Relaxed surfaces of ScHfN2 (P4/mmm)

Miller indices refer to the conventional cell with roughly a = 3.2 Å, c = 4.5 Å. A slab's termination, or an adsorbate's site, needn't be the most stable one. Unless it was free, the lattice is the bulk crystal's, which may come from another functional.

A (110) slab (4 Hf, 8 N and 4 Sc atoms), relaxed in RPBE:
16
Lattice="4.5407 0 0 0 4.5559 0 0 0 21.8339" pbc="T T F"
N 2.27 0 7.501
N 0 2.278 7.479
Sc 0 0 7.577
Hf 2.27 2.278 7.619
N 0 0 9.742
N 2.27 2.278 9.718
Hf 2.27 0 9.825
Sc 0 2.278 9.813
Sc 0 0 12.021
Hf 2.27 2.278 12.009
N 2.27 0 12.115
N 0 2.278 12.092
Hf 2.27 0 14.215
Sc 0 2.278 14.257
N 2.27 2.278 14.333
N 0 0 14.355

A (110) slab with H added as an adsorbate (1 H, 8 Hf, 16 N and 8 Sc atoms), relaxed in RPBE with the first 16 atoms held:
33
Lattice="4.5407 4.5559 0 -4.5407 4.5559 0 0 0 21.8339" pbc="T T F"
N 0 2.278 6.229
N 0 6.834 6.229
Sc 0 0 6.327
N -2.27 4.556 6.251
Sc 0 4.556 6.327
N 2.27 4.556 6.251
Hf -2.27 2.278 6.369
Hf 2.27 2.278 6.369
N 0 0 8.492
N -2.27 2.278 8.468
N 2.27 2.278 8.468
N 0 4.556 8.492
Sc 0 2.278 8.563
Hf -2.27 4.556 8.575
Hf 2.27 4.556 8.575
Sc 0 6.834 8.563
Hf -2.271 2.31 10.783
Sc -4.517 4.556 10.802
Sc -0.024 4.556 10.802
Hf -2.271 6.802 10.783
N 0 2.278 10.853
N -2.271 4.556 10.855
N 2.27 4.556 10.867
N 0 6.834 10.853
Sc -0.001 2.278 13.043
Hf 2.27 4.556 12.961
Sc 0 6.833 13.043
N 2.27 2.29 13.058
N 0.021 4.555 13.073
N 4.52 4.555 13.074
N 2.27 6.821 13.058
Hf -2.272 4.556 13.217
H -2.268 4.555 15.127

A (110) slab with S added as an adsorbate (8 Hf, 16 N, 1 S and 8 Sc atoms), relaxed in RPBE with the first 16 atoms held:
33
Lattice="4.5407 4.5559 0 -4.5407 4.5559 0 0 0 21.8339" pbc="T T F"
N 0 2.278 6.229
N 0 6.834 6.229
Sc 0 0 6.327
N -2.27 4.556 6.251
Sc 0 4.556 6.327
N 2.27 4.556 6.251
Hf -2.27 2.278 6.369
Hf 2.27 2.278 6.369
N 0 0 8.492
N -2.27 2.278 8.468
N 2.27 2.278 8.468
N 0 4.556 8.492
Sc 0 2.278 8.563
Hf -2.27 4.556 8.575
Hf 2.27 4.556 8.575
Sc 0 6.834 8.563
Hf -2.27 2.309 10.805
Sc -4.506 4.556 10.842
N -2.27 4.556 10.817
Sc -0.034 4.556 10.842
Hf -2.27 6.803 10.806
N 0 2.278 10.863
N 2.27 4.556 10.869
N 0 6.834 10.863
N 2.27 2.311 13.027
Hf 2.27 4.556 12.985
N 2.27 6.803 13.031
Sc 0.001 2.278 13.107
N 0.052 4.555 13.056
N 4.489 4.555 13.056
Sc -0.001 6.834 13.107
Hf -2.27 4.556 13.448
S -2.27 4.579 15.727

A (110) slab with S added as an adsorbate (8 Hf, 16 N, 1 S and 8 Sc atoms), relaxed in RPBE with the first 16 atoms held:
33
Lattice="4.5407 4.5559 0 -4.5407 4.5559 0 0 0 21.8339" pbc="T T F"
N 0 2.278 6.229
N 0 6.834 6.229
Sc 0 0 6.327
N -2.27 4.556 6.251
Sc 0 4.556 6.327
N 2.27 4.556 6.251
Hf -2.27 2.278 6.369
Hf 2.27 2.278 6.369
N 0 0 8.492
N -2.27 2.278 8.468
N 2.27 2.278 8.468
N 0 4.556 8.492
Sc 0 2.278 8.563
Hf -2.27 4.556 8.575
Hf 2.27 4.556 8.575
Sc 0 6.834 8.563
Hf -2.251 2.304 10.802
N -0.001 2.276 10.838
Sc -0.022 4.54 10.826
Sc -4.514 4.573 10.843
Hf -2.294 6.801 10.8
N -0.008 6.842 10.841
N 2.283 4.549 10.85
N -2.275 4.552 10.886
N 2.222 6.745 12.936
Hf 2.269 4.548 12.964
N 0.099 4.608 12.955
N -0.008 0.011 13.13
N 2.249 2.274 13.099
Sc 0.017 6.807 13.056
Hf -2.289 4.563 13.301
Sc -0.091 2.367 13.356
S -1.412 3.678 15.366

A (110) slab (8 Hf, 16 N and 8 Sc atoms), relaxed in RPBE with the first 16 atoms held:
32
Lattice="4.5407 4.5559 0 -4.5407 4.5559 0 0 0 21.8339" pbc="T T F"
N 0 2.278 6.229
N 0 6.834 6.229
Sc 0 0 6.327
N -2.27 4.556 6.251
Sc 0 4.556 6.327
N 2.27 4.556 6.251
Hf -2.27 2.278 6.369
Hf 2.27 2.278 6.369
N 0 0 8.492
N -2.27 2.278 8.468
N 2.27 2.278 8.468
N 0 4.556 8.492
Sc 0 2.278 8.563
Hf -2.27 4.556 8.575
Hf 2.27 4.556 8.575
Sc 0 6.834 8.563
Hf -2.27 2.278 10.764
N 0 2.278 10.843
Hf 2.27 2.278 10.764
Sc 0.001 4.556 10.776
Sc 4.54 4.556 10.776
N 0 6.834 10.843
N -2.27 4.556 10.868
N 2.27 4.556 10.867
Sc -0.002 2.278 13.01
Hf -2.27 4.556 12.966
Hf 2.27 4.556 12.966
Sc 0.002 6.834 13.01
N 0 0.001 13.103
N -2.27 2.278 13.082
N 2.27 2.278 13.082
N 0 4.557 13.103
